Relaxed crystal structures

HfCuAg2 (Fm-3m), relaxed in r2SCAN:
{"group": "Fm-3m", "cell": {"a": 6.45}, "sites": [["Hf", "4a", 0, 0, 0], ["Cu", "4b", 0.5, 0.5, 0.5], ["Ag", "8c", 0.25, 0.25, 0.25]]}

HfCuAg2 (P4/nmm), relaxed in r2SCAN:
{"group": "P4/nmm", "origin": 2, "cell": {"a": 3.136, "c": 13.806}, "sites": [["Cu", "2c", 0.25, 0.25, 0.0435], ["Hf", "2c", 0.25, 0.25, 0.838], ["Ag", "2c", 0.25, 0.25, 0.3063], ["Ag", "2c", 0.25, 0.25, 0.5648]]}

HfCuAg2 (P4/nmm), relaxed in r2SCAN:
{"group": "P4/nmm", "origin": 2, "cell": {"a": 3.166, "c": 13.66}, "sites": [["Hf", "2c", 0.25, 0.25, 0.0764], ["Cu", "2c", 0.25, 0.25, 0.8026], ["Ag", "2c", 0.25, 0.25, 0.3064], ["Ag", "2c", 0.25, 0.25, 0.5637]]}

HfCuAg2 (P4/nmm), relaxed in r2SCAN:
{"group": "P4/nmm", "origin": 2, "cell": {"a": 3.247, "c": 129.35}, "sites": [["Cu", "2c", 0.25, 0.25, 0.0047], ["Hf", "2c", 0.75, 0.75, 0.0167], ["Hf", "2c", 0.25, 0.25, 0.0321], ["Cu", "2c", 0.75, 0.75, 0.0441], ["Cu", "2c", 0.25, 0.25, 0.0535], ["Hf", "2c", 0.75, 0.75, 0.0655], ["Hf", "2c", 0.25, 0.25, 0.0809], ["Cu", "2c", 0.75, 0.75, 0.0929], ["Cu", "2c", 0.25, 0.25, 0.1023], ["Hf", "2c", 0.75, 0.75, 0.1143], ["Hf", "2c", 0.25, 0.25, 0.1297], ["Cu", "2c", 0.75, 0.75, 0.1417], ["Cu", "2c", 0.25, 0.25, 0.1511], ["Hf", "2c", 0.75, 0.75, 0.1631], ["Hf", "2c", 0.25, 0.25, 0.1785], ["Cu", "2c", 0.75, 0.75, 0.1905], ["Cu", "2c", 0.25, 0.25, 0.1999], ["Hf", "2c", 0.75, 0.75, 0.2119], ["Hf", "2c", 0.25, 0.25, 0.2273], ["Cu", "2c", 0.75, 0.75, 0.2396], ["Ag", "2c", 0.25, 0.25, 0.2506], ["Ag", "2c", 0.75, 0.75, 0.2634], ["Ag", "2c", 0.25, 0.25, 0.2761], ["Ag", "2c", 0.75, 0.75, 0.2889], ["Ag", "2c", 0.25, 0.25, 0.3017], ["Ag", "2c", 0.75, 0.75, 0.3145], ["Ag", "2c", 0.25, 0.25, 0.3273], ["Ag", "2c", 0.75, 0.75, 0.3401], ["Ag", "2c", 0.25, 0.25, 0.3529], ["Ag", "2c", 0.75, 0.75, 0.3656], ["Ag", "2c", 0.25, 0.25, 0.3784], ["Ag", "2c", 0.75, 0.75, 0.3912], ["Ag", "2c", 0.25, 0.25, 0.404], ["Ag", "2c", 0.75, 0.75, 0.4168], ["Ag", "2c", 0.25, 0.25, 0.4296], ["Ag", "2c", 0.75, 0.75, 0.4424], ["Ag", "2c", 0.25, 0.25, 0.4552], ["Ag", "2c", 0.75, 0.75, 0.468], ["Ag", "2c", 0.25, 0.25, 0.4808], ["Ag", "2c", 0.75, 0.75, 0.4936]]}

HfCuAg2 (P4), relaxed in r2SCAN:
{"group": "P4", "cell": {"a": 9.119, "c": 16.817}, "sites": [["Hf", "1a", 0, 0, -0.0048], ["Hf", "1b", 0.5, 0.5, 0], ["Hf", "4d", 0.3085, 0.1931, -0.0004], ["Cu", "4d", 0.1034, 0.3989, 0.0026], ["Cu", "4d", 0.0178, 0.2048, 0.1033], ["Cu", "4d", 0.5147, 0.2967, 0.1103], ["Cu", "4d", 0.017, 0.2114, 0.8919], ["Cu", "4d", 0.5179, 0.29, 0.8938], ["Hf", "2c", 0, 0.5, 0.1434], ["Hf", "2c", 0, 0.5, 0.8601], ["Hf", "4d", 0.257, 0.2389, 0.1878], ["Hf", "4d", 0.2634, 0.2371, 0.8116], ["Hf", "1a", 0, 0, 0.2181], ["Hf", "1b", 0.5, 0.5, 0.2295], ["Ag", "1a", 0, 0, 0.7818], ["Ag", "1b", 0.5, 0.5, 0.783], ["Ag", "4d", 0.2753, 0.0113, 0.2954], ["Ag", "4d", 0.5161, 0.2056, 0.2865], ["Ag", "2c", 0, 0.5, 0.4202], ["Ag", "4d", 0.1125, 0.1842, 0.4292], ["Ag", "4d", 0.6206, 0.682, 0.4139], ["Ag", "1a", 0, 0, 0.553], ["Ag", "1b", 0.5, 0.5, 0.5394], ["Ag", "4d", 0.3093, 0.0999, 0.5476], ["Ag", "4d", 0.6013, 0.1991, 0.5439], ["Ag", "2c", 0, 0.5, 0.6892], ["Ag", "4d", 0.0948, 0.2097, 0.6687], ["Ag", "4d", 0.5901, 0.7042, 0.6654]]}

HfCuAg2 (P4/nmm), relaxed in r2SCAN:
{"group": "P4/nmm", "origin": 2, "cell": {"a": 3.287, "c": 37.778}, "sites": [["Cu", "2c", 0.25, 0.25, 0.0161], ["Hf", "2c", 0.75, 0.75, 0.0553], ["Cu", "2c", 0.25, 0.25, 0.0935], ["Cu", "2c", 0.75, 0.75, 0.1263], ["Hf", "2c", 0.25, 0.25, 0.1665], ["Hf", "2c", 0.75, 0.75, 0.2184], ["Ag", "2c", 0.25, 0.25, 0.266], ["Ag", "2c", 0.75, 0.75, 0.3088], ["Ag", "2c", 0.25, 0.25, 0.3514], ["Ag", "2c", 0.75, 0.75, 0.3937], ["Ag", "2c", 0.25, 0.25, 0.4363], ["Ag", "2c", 0.75, 0.75, 0.4787]]}

HfCuAg2 (P4/nmm), relaxed in r2SCAN:
{"group": "P4/nmm", "origin": 2, "cell": {"a": 3.279, "c": 75.912}, "sites": [["Ag", "2c", 0.25, 0.25, 0.0107], ["Hf", "2c", 0.75, 0.75, 0.034], ["Hf", "2c", 0.25, 0.25, 0.0598], ["Cu", "2c", 0.75, 0.75, 0.0799], ["Cu", "2c", 0.25, 0.25, 0.0961], ["Hf", "2c", 0.75, 0.75, 0.1153], ["Cu", "2c", 0.25, 0.25, 0.1349], ["Cu", "2c", 0.75, 0.75, 0.1508], ["Hf", "2c", 0.25, 0.25, 0.1704], ["Cu", "2c", 0.75, 0.75, 0.1895], ["Cu", "2c", 0.25, 0.25, 0.2058], ["Hf", "2c", 0.75, 0.75, 0.2259], ["Hf", "2c", 0.25, 0.25, 0.2518], ["Ag", "2c", 0.75, 0.75, 0.2758], ["Ag", "2c", 0.25, 0.25, 0.2973], ["Ag", "2c", 0.75, 0.75, 0.3187], ["Ag", "2c", 0.25, 0.25, 0.3399], ["Ag", "2c", 0.75, 0.75, 0.3613], ["Ag", "2c", 0.25, 0.25, 0.3826], ["Ag", "2c", 0.75, 0.75, 0.404], ["Ag", "2c", 0.25, 0.25, 0.4253], ["Ag", "2c", 0.75, 0.75, 0.4466], ["Ag", "2c", 0.25, 0.25, 0.468], ["Ag", "2c", 0.75, 0.75, 0.4893]]}

HfCuAg2 (P4/nmm), relaxed in r2SCAN:
{"group": "P4/nmm", "origin": 2, "cell": {"a": 3.264, "c": 51.171}, "sites": [["Hf", "2c", 0.25, 0.25, 0.0192], ["Cu", "2c", 0.75, 0.75, 0.0494], ["Cu", "2c", 0.25, 0.25, 0.0733], ["Hf", "2c", 0.75, 0.75, 0.102], ["Cu", "2c", 0.25, 0.25, 0.1308], ["Cu", "2c", 0.75, 0.75, 0.1548], ["Hf", "2c", 0.25, 0.25, 0.1848], ["Hf", "2c", 0.75, 0.75, 0.2235], ["Ag", "2c", 0.25, 0.25, 0.2598], ["Ag", "2c", 0.75, 0.75, 0.292], ["Ag", "2c", 0.25, 0.25, 0.3241], ["Ag", "2c", 0.75, 0.75, 0.3559], ["Ag", "2c", 0.25, 0.25, 0.388], ["Ag", "2c", 0.75, 0.75, 0.4199], ["Ag", "2c", 0.25, 0.25, 0.452], ["Ag", "2c", 0.75, 0.75, 0.484]]}

HfCuAg2 (P4), relaxed in r2SCAN:
{"group": "P4", "cell": {"a": 6.465, "c": 33.051}, "sites": [["Hf", "4d", 0.2589, 0.2415, 0], ["Hf", "1a", 0, 0, 0.0611], ["Hf", "1b", 0.5, 0.5, 0.061], ["Hf", "2c", 0, 0.5, 0.0611], ["Cu", "4d", 0.251, 0.2498, 0.1083], ["Cu", "1a", 0, 0, 0.1448], ["Cu", "1b", 0.5, 0.5, 0.145], ["Cu", "2c", 0, 0.5, 0.145], ["Hf", "4d", 0.2496, 0.2499, 0.1905], ["Cu", "1a", 0, 0, 0.2363], ["Cu", "1b", 0.5, 0.5, 0.2359], ["Cu", "2c", 0, 0.5, 0.2361], ["Cu", "4d", 0.2484, 0.2484, 0.2728], ["Hf", "1a", 0, 0, 0.3211], ["Hf", "1b", 0.5, 0.5, 0.3192], ["Hf", "2c", 0, 0.5, 0.3202], ["Hf", "4d", 0.2529, 0.2553, 0.3811], ["Cu", "1a", 0, 0, 0.422], ["Cu", "1b", 0.5, 0.5, 0.4302], ["Cu", "2c", 0, 0.5, 0.4244], ["Ag", "1a", 0, 0, 0.4953], ["Ag", "4d", 0.3743, 0.2114, 0.4845], ["Ag", "1b", 0.5, 0.5, 0.5489], ["Ag", "4d", 0.1013, 0.3087, 0.5504], ["Ag", "1a", 0, 0, 0.6116], ["Ag", "4d", 0.3993, 0.2008, 0.6127], ["Ag", "1b", 0.5, 0.5, 0.6752], ["Ag", "4d", 0.1001, 0.299, 0.6748], ["Ag", "1a", 0, 0, 0.7379], ["Ag", "4d", 0.3997, 0.1988, 0.7373], ["Ag", "1b", 0.5, 0.5, 0.7987], ["Ag", "4d", 0.0993, 0.301, 0.8002], ["Ag", "1a", 0, 0, 0.8617], ["Ag", "4d", 0.3998, 0.2078, 0.8624], ["Ag", "1b", 0.5, 0.5, 0.935], ["Ag", "4d", 0.0825, 0.3038, 0.9236]]}

HfCuAg2 (Pmmn), relaxed in r2SCAN:
{"group": "Pmmn", "origin": 1, "cell": {"a": 5.745, "b": 4.707, "c": 4.929}, "sites": [["Hf", "2a", 0, 0, 0.6374], ["Cu", "2b", 0, 0.5, 0.3387], ["Ag", "4f", 0.2535, 0, 0.1548]]}

HfAg3 (Pmmn), relaxed in r2SCAN:
{"group": "Pmmn", "origin": 1, "cell": {"a": 5.999, "b": 4.82, "c": 4.955}, "sites": [["Hf", "2a", 0, 0, 0.6564], ["Ag", "2b", 0, 0.5, 0.3311], ["Ag", "4f", 0.2523, 0, 0.1636]]}

HfCuAg2 (Cmcm), relaxed in r2SCAN:
{"group": "Cmcm", "cell": {"a": 3.559, "b": 9.716, "c": 7.822}, "sites": [["Hf", "4c", 0, 0.0562, 0.25], ["Cu", "4c", 0, 0.7594, 0.25], ["Ag", "8f", 0, 0.3639, 0.0503]]}

HfCuAg2 (P21/m), relaxed in r2SCAN:
{"group": "P2_1/m", "cell": {"a": 6.543, "b": 3.241, "c": 51.428, "beta": 90.23}, "sites": [["Hf", "2e", 0.1257, 0.25, 0.0192], ["Hf", "2e", 0.6256, 0.25, 0.0192], ["Cu", "2e", 0.1234, 0.25, 0.9506], ["Cu", "2e", 0.6235, 0.25, 0.9506], ["Cu", "2e", 0.1274, 0.25, 0.0731], ["Cu", "2e", 0.6271, 0.25, 0.0731], ["Hf", "2e", 0.1217, 0.25, 0.8981], ["Hf", "2e", 0.6219, 0.25, 0.8981], ["Cu", "2e", 0.1292, 0.25, 0.1308], ["Cu", "2e", 0.6289, 0.25, 0.1308], ["Cu", "2e", 0.1194, 0.25, 0.8456], ["Cu", "2e", 0.621, 0.25, 0.8454], ["Hf", "2e", 0.1298, 0.25, 0.1846], ["Hf", "2e", 0.6316, 0.25, 0.1843], ["Hf", "2e", 0.1197, 0.25, 0.7766], ["Hf", "2e", 0.6166, 0.25, 0.7771], ["Ag", "2e", 0.1399, 0.25, 0.2586], ["Ag", "2e", 0.6256, 0.25, 0.2603], ["Ag", "2e", 0.1176, 0.25, 0.3259], ["Ag", "2e", 0.6474, 0.25, 0.3219], ["Ag", "2e", 0.1502, 0.25, 0.3854], ["Ag", "2e", 0.6108, 0.25, 0.3903], ["Ag", "2e", 0.1062, 0.25, 0.4545], ["Ag", "2e", 0.6488, 0.25, 0.4492], ["Ag", "2e", 0.1455, 0.25, 0.5132], ["Ag", "2e", 0.6028, 0.25, 0.5187], ["Ag", "2e", 0.1005, 0.25, 0.5828], ["Ag", "2e", 0.6413, 0.25, 0.5775], ["Ag", "2e", 0.1361, 0.25, 0.642], ["Ag", "2e", 0.6006, 0.25, 0.6465], ["Ag", "2e", 0.1057, 0.25, 0.7097], ["Ag", "2e", 0.6286, 0.25, 0.7068]]}

HfCuAg2 (P4mm), relaxed in r2SCAN:
{"group": "P4mm", "cell": {"a": 3.24, "c": 32.48}, "sites": [["Hf", "1b", 0.5, 0.5, 0], ["Hf", "1a", 0, 0, 0.0617], ["Cu", "1b", 0.5, 0.5, 0.1096], ["Cu", "1a", 0, 0, 0.147], ["Hf", "1b", 0.5, 0.5, 0.1931], ["Cu", "1a", 0, 0, 0.2393], ["Cu", "1b", 0.5, 0.5, 0.2766], ["Hf", "1a", 0, 0, 0.3248], ["Hf", "1b", 0.5, 0.5, 0.3864], ["Cu", "1a", 0, 0, 0.4353], ["Ag", "1b", 0.5, 0.5, 0.4794], ["Ag", "1a", 0, 0, 0.5309], ["Ag", "1b", 0.5, 0.5, 0.5819], ["Ag", "1a", 0, 0, 0.6335], ["Ag", "1b", 0.5, 0.5, 0.6846], ["Ag", "1a", 0, 0, 0.736], ["Ag", "1b", 0.5, 0.5, 0.7874], ["Ag", "1a", 0, 0, 0.8385], ["Ag", "1b", 0.5, 0.5, 0.8899], ["Ag", "1a", 0, 0, 0.9417]]}

HfCuAg2 (Pmmn), relaxed in r2SCAN:
{"group": "Pmmn", "origin": 2, "cell": {"a": 3, "b": 4.119, "c": 43.504}, "sites": [["Hf", "2a", 0.25, 0.25, 0.0534], ["Hf", "2a", 0.25, 0.25, 0.6852], ["Hf", "2b", 0.25, 0.75, 0.1309], ["Hf", "2b", 0.25, 0.75, 0.7622], ["Cu", "2a", 0.25, 0.25, 0.2916], ["Cu", "2a", 0.25, 0.25, 0.923], ["Cu", "2b", 0.25, 0.75, 0.2612], ["Cu", "2b", 0.25, 0.75, 0.8926], ["Ag", "2a", 0.25, 0.25, 0.3525], ["Ag", "2a", 0.25, 0.25, 0.4178], ["Ag", "2a", 0.25, 0.25, 0.4834], ["Ag", "2a", 0.25, 0.25, 0.5492], ["Ag", "2a", 0.25, 0.25, 0.6154], ["Ag", "2a", 0.25, 0.25, 0.9843], ["Ag", "2b", 0.25, 0.75, 0.2], ["Ag", "2b", 0.25, 0.75, 0.8313]]}
